Crystal record: AgCo2GaTe4 (I-42m)

This crystal was built from AgZn2GaTe4 (I-42m; itself a constructed crystal) by replacing Zn by Co.

VASP relaxed the cell in r2SCAN, with PBE PAW potentials (Co, Ga_d, Ag, Te), a 500 eV cutoff, Gaussian smearing of 0.1 eV. A copy was also relaxed with PBEsol (VASP) and the machine-learned potential SevenNet-0.

Computing times, on virtual CPUs of a shared Intel Xeon server
Method | k-points | One run
r2SCAN (VASP) | 8×8×8 | not given
r2SCAN (GPAW) | 8×8×8 | 9.2 min on 8 CPUs
PBEsol (VASP) | 8×8×8 | not given
HSE06 (VASP) | 5×5×5 | not given
SevenNet-0 | n/a | under 1 s on 1 CPU
One run is the wall time to compute the 8-atom cell from scratch, at fixed geometry with those k-points, plus any analysis of its bands, orbitals and charges, which differs between methods.

The properties listed below are for a state without spin. A further run found that under PBEsol a magnetic state lies lower, so the missing moment comes from the set-up and isn't that functional's prediction. Bulk AgCo2GaTe4 was computed without spin, since parallel spins gain little or nothing in it. At its relaxed geometry under PBEsol, an antiparallel start keeps its moments and ends about 25 meV per magnetic atom lower, so the moment, gap and stability given are not the ground state's. The density of states is a broadened average over interpolated bands, and can be 20% or more from the value at the Fermi level itself.

Property | r2SCAN | PBEsol | SevenNet-0
Formation energy (eV/atom) | 0.015 | 0.031 | −0.104
Volume per atom (Å³) | 26.06 | 25.41 | 27.42
Bulk modulus (GPa) | n/a | n/a | 50
Density of states at E_F (states/eV per atom) | 0.81 | 0.87 | n/a

It has no band gap in r2SCAN, and the states at the Fermi level are mainly Co d.

At 0 K, SevenNet-0 finds no imaginary vibration in a supercell of 64 atoms.

Tetragonal, I-42m (No. 121), with a = 6.001 Å, c = 11.578 Å
Co 4d (0, 1/2, 1/4)
Ga 2b (0, 0, 1/2)
Ag 2a (0, 0, 0)
Te 8i (0.255, 0.255, 0.1446)